Relaxed structures: R-3m PdCoO2(0001) on Fm-3m ThN(111)

7 cells of PdCoO2(0001) on 4 of ThN(111), with [1-540] along [10-1]; the film is strained by −2.1% and −2.1% in the plane and +1.0% along its normal. The learned potential PET-MAD placed the film on the substrate, for up to three pairs of terminations. DFT then relaxed up to 6 Å on each side of the interface, with the rest of the substrate held and the rest of the film rigid, and the same atoms of each slab alone.

The interface (14 Co, 16 N, 28 O, 14 Pd and 16 Th atoms), relaxed in r2SCAN+rVV10:
88
Lattice="7.298 0 0 -3.649 6.3202 0 0 0 35.84" pbc="T T F"
N 1.819 1.055 7.014
N 5.468 1.055 7.014
N -0.005 4.215 7.014
N 3.644 4.215 7.014
Th 3.646 0.002 7.779
Th 7.295 0.002 7.779
Th 1.822 3.162 7.779
Th 5.471 3.162 7.779
N 0 2.108 9.647
N 3.648 2.108 9.647
N -1.825 5.268 9.647
N 1.824 5.268 9.647
Th 1.822 1.054 10.895
Th 5.471 1.054 10.895
Th -0.002 4.214 10.895
Th 3.647 4.214 10.895
N 1.829 3.184 12.338
N 5.47 3.161 12.349
N 0.011 6.315 12.328
N 3.631 6.303 12.337
Th 1.819 5.269 13.849
Th 0.007 2.106 13.877
Th 3.644 2.094 13.883
Th -1.828 5.274 13.883
N 1.823 1.057 15.386
N 5.427 1.067 15.423
N 0.005 4.168 15.422
N 3.68 4.245 15.417
Th -0.034 0.08 16.797
Th 1.914 3.144 16.8
Th -0.058 6.249 16.801
Th -1.825 3.161 16.928
O 1.822 5.265 17.419
O 5.996 1.612 18.697
O 3.851 3.487 18.694
O -0.753 4.41 18.695
O 3.37 0.779 18.876
O 1.282 2.556 18.879
O -2.862 6.178 18.88
Co 6.449 0.102 19.933
Co 1.814 1.064 19.924
Co 4.419 1.967 19.867
Co -0.271 2.869 19.869
Co 2.312 3.85 19.933
Co -2.356 4.676 19.868
Co 0.328 5.56 19.931
O 5.463 3.17 20.818
O 4.938 0.465 20.87
O 0.241 1.392 20.86
O 2.884 2.262 20.859
O 0.77 4.071 20.87
O 3.381 4.977 20.87
O -1.333 5.859 20.859
Pd 4.939 0.463 22.881
Pd 0.249 1.376 22.872
Pd 2.865 2.261 22.871
Pd 5.461 3.17 22.861
Pd 0.769 4.071 22.881
Pd 3.379 4.976 22.881
Pd -1.326 5.873 22.871
O 4.939 0.461 24.868
O 0.247 1.363 24.868
O 2.854 2.266 24.868
O 5.46 3.169 24.868
O 0.768 4.072 24.868
O 3.375 4.975 24.868
O -1.317 5.878 24.868
Co 3.375 0.761 25.851
Co 5.982 1.664 25.851
Co 1.29 2.567 25.851
Co 3.897 3.47 25.851
Co -0.795 4.373 25.851
Co 1.812 5.276 25.851
Co -2.88 6.178 25.851
O 6.503 0.161 26.813
O 1.811 1.064 26.813
O 4.418 1.967 26.813
O -0.274 2.869 26.813
O 2.332 3.772 26.813
O -2.359 4.675 26.813
O 0.247 5.578 26.813
Pd 6.498 0.179 28.896
Pd 1.807 1.082 28.896
Pd 4.413 1.984 28.896
Pd -0.278 2.887 28.896
Pd 2.328 3.79 28.896
Pd -2.363 4.693 28.896
Pd 0.243 5.596 28.896

The strained slab of R-3m PdCoO2(0001) alone (14 Co, 28 O and 14 Pd atoms), relaxed in r2SCAN+rVV10:
56
Lattice="7.298 0 0 -3.649 6.3202 0 0 0 23.04" pbc="T T F"
O 3.376 0.763 6.535
O 5.982 1.666 6.535
O 1.291 2.569 6.535
O 3.897 3.472 6.535
O -0.795 4.374 6.535
O 1.812 5.277 6.535
O -2.88 6.18 6.535
Co 6.503 0.161 7.438
Co 1.812 1.064 7.437
Co 4.418 1.967 7.438
Co -0.273 2.869 7.437
Co 2.333 3.773 7.438
Co -2.358 4.675 7.438
Co 0.248 5.578 7.438
O 4.94 0.462 8.452
O 0.248 1.365 8.453
O 2.854 2.268 8.452
O 5.461 3.17 8.452
O 0.769 4.073 8.452
O 3.376 4.977 8.452
O -1.316 5.879 8.452
Pd 4.939 0.461 10.432
Pd 0.247 1.363 10.432
Pd 2.854 2.266 10.432
Pd 5.46 3.169 10.432
Pd 0.768 4.072 10.432
Pd 3.375 4.975 10.432
Pd -1.317 5.878 10.432
O 4.939 0.459 12.436
O 0.247 1.361 12.436
O 2.854 2.264 12.436
O 5.46 3.167 12.436
O 0.769 4.07 12.436
O 3.375 4.973 12.436
O -1.317 5.876 12.436
Co 3.375 0.759 13.419
Co 5.982 1.662 13.419
Co 1.29 2.565 13.419
Co 3.897 3.468 13.419
Co -0.795 4.371 13.419
Co 1.812 5.274 13.419
Co -2.88 6.176 13.419
O 6.503 0.159 14.381
O 1.811 1.062 14.381
O 4.418 1.965 14.381
O -0.274 2.868 14.381
O 2.332 3.77 14.381
O -2.359 4.673 14.381
O 0.247 5.576 14.381
Pd 6.499 0.177 16.464
Pd 1.807 1.08 16.464
Pd 4.413 1.982 16.464
Pd -0.278 2.885 16.464
Pd 2.328 3.788 16.464
Pd -2.363 4.691 16.464
Pd 0.243 5.594 16.464

The interface (14 Co, 16 N, 28 O, 14 Pd and 16 Th atoms), relaxed in r2SCAN+rVV10:
88
Lattice="7.298 0 0 -3.649 6.3202 0 0 0 35.84" pbc="T T F"
N 1.819 1.055 6.91
N 5.468 1.055 6.91
N -0.005 4.215 6.91
N 3.644 4.215 6.91
Th 3.646 0.002 7.675
Th 7.295 0.002 7.675
Th 1.822 3.162 7.675
Th 5.471 3.162 7.675
N 0 2.108 9.544
N 3.648 2.108 9.544
N -1.825 5.268 9.544
N 1.824 5.268 9.544
Th 1.822 1.054 10.792
Th 5.471 1.054 10.792
Th -0.002 4.214 10.792
Th 3.647 4.214 10.792
N -1.826 3.163 12.244
N 1.819 3.173 12.222
N 0.007 6.318 12.224
N 3.64 6.319 12.22
Th 0.004 2.108 13.792
Th 3.643 2.106 13.789
Th -1.826 5.279 13.789
Th 1.826 5.271 13.803
N 5.464 1.087 15.244
N -0.019 4.198 15.242
N 3.682 4.211 15.245
N 1.823 1.056 15.303
Th 7.28 0.009 16.733
Th -1.82 3.161 16.713
Th 1.84 3.182 16.731
Th 0.011 6.308 16.732
Pd 5.152 0.51 18.987
Pd 0.335 1.577 18.975
Pd 3.008 2.117 18.977
Pd 0.656 4.24 18.985
Pd 3.322 4.799 18.99
Pd -1.511 5.857 18.978
Pd -1.821 3.185 19.266
O 4.959 0.488 21.213
O 0.263 1.394 21.214
O 2.876 2.291 21.214
O 0.783 4.099 21.212
O 3.393 4.998 21.213
O -1.303 5.9 21.214
O -1.821 3.196 21.33
Co 6.521 0.186 22.197
Co 1.828 1.088 22.2
Co 4.425 1.979 22.227
Co -0.242 2.892 22.227
Co 2.349 3.796 22.197
Co -2.348 4.714 22.228
Co 0.264 5.603 22.197
O 3.384 0.776 23.197
O 6.002 1.681 23.205
O 1.32 2.592 23.197
O 3.903 3.497 23.205
O -0.772 4.407 23.205
O 1.828 5.302 23.189
O -2.869 6.217 23.197
Pd 3.392 0.789 25.193
Pd 5.998 1.692 25.193
Pd 1.307 2.595 25.193
Pd 3.913 3.498 25.193
Pd -0.779 4.401 25.193
Pd 1.828 5.304 25.193
Pd -2.864 6.207 25.193
O 3.391 0.792 27.156
O 5.997 1.695 27.156
O 1.306 2.598 27.156
O 3.912 3.501 27.156
O -0.779 4.404 27.156
O 1.827 5.307 27.156
O -2.865 6.21 27.156
Co 4.955 0.492 28.168
Co 0.263 1.395 28.168
Co 2.87 2.298 28.168
Co -1.822 3.201 28.168
Co 0.784 4.104 28.168
Co 3.391 5.006 28.168
Co -1.301 5.909 28.168
O 6.519 0.192 29.059
O 1.827 1.095 29.059
O 4.434 1.998 29.059
O -0.258 2.901 29.059
O 2.348 3.804 29.059
O -2.343 4.706 29.059
O 0.263 5.609 29.059

The strained slab of R-3m PdCoO2(0001) alone (14 Co, 28 O and 14 Pd atoms), relaxed in r2SCAN+rVV10:
56
Lattice="7.298 0 0 -3.649 6.3202 0 0 0 23.04" pbc="T T F"
Pd 4.959 0.496 6.551
Pd 0.267 1.399 6.551
Pd 2.874 2.302 6.551
Pd -1.818 3.205 6.552
Pd 0.789 4.108 6.552
Pd 3.395 5.011 6.552
Pd -1.297 5.913 6.552
O 4.954 0.489 8.624
O 0.263 1.392 8.624
O 2.869 2.295 8.624
O -1.822 3.198 8.624
O 0.784 4.101 8.624
O 3.391 5.004 8.624
O -1.301 5.907 8.624
Co 6.518 0.189 9.605
Co 1.827 1.091 9.605
Co 4.433 1.994 9.604
Co -0.259 2.897 9.605
Co 2.348 3.8 9.605
Co -2.344 4.703 9.605
Co 0.263 5.606 9.605
O 3.39 0.79 10.593
O 5.997 1.693 10.593
O 1.305 2.596 10.593
O 3.912 3.499 10.593
O -0.78 4.402 10.593
O 1.826 5.305 10.593
O -2.865 6.208 10.593
Pd 3.39 0.791 12.597
Pd 5.996 1.694 12.597
Pd 1.304 2.597 12.597
Pd 3.911 3.5 12.597
Pd -0.781 4.402 12.597
Pd 1.826 5.305 12.597
Pd -2.866 6.208 12.597
O 3.389 0.794 14.56
O 5.995 1.697 14.56
O 1.304 2.6 14.56
O 3.91 3.503 14.56
O -0.781 4.406 14.56
O 1.825 5.308 14.56
O -2.867 6.211 14.56
Co 4.953 0.494 15.572
Co 0.261 1.397 15.572
Co 2.868 2.299 15.572
Co -1.824 3.202 15.572
Co 0.782 4.105 15.572
Co 3.389 5.008 15.572
Co -1.303 5.911 15.572
O 6.517 0.194 16.463
O 1.825 1.097 16.463
O 4.432 1.999 16.463
O -0.26 2.902 16.463
O 2.347 3.805 16.463
O -2.345 4.708 16.463
O 0.261 5.611 16.463
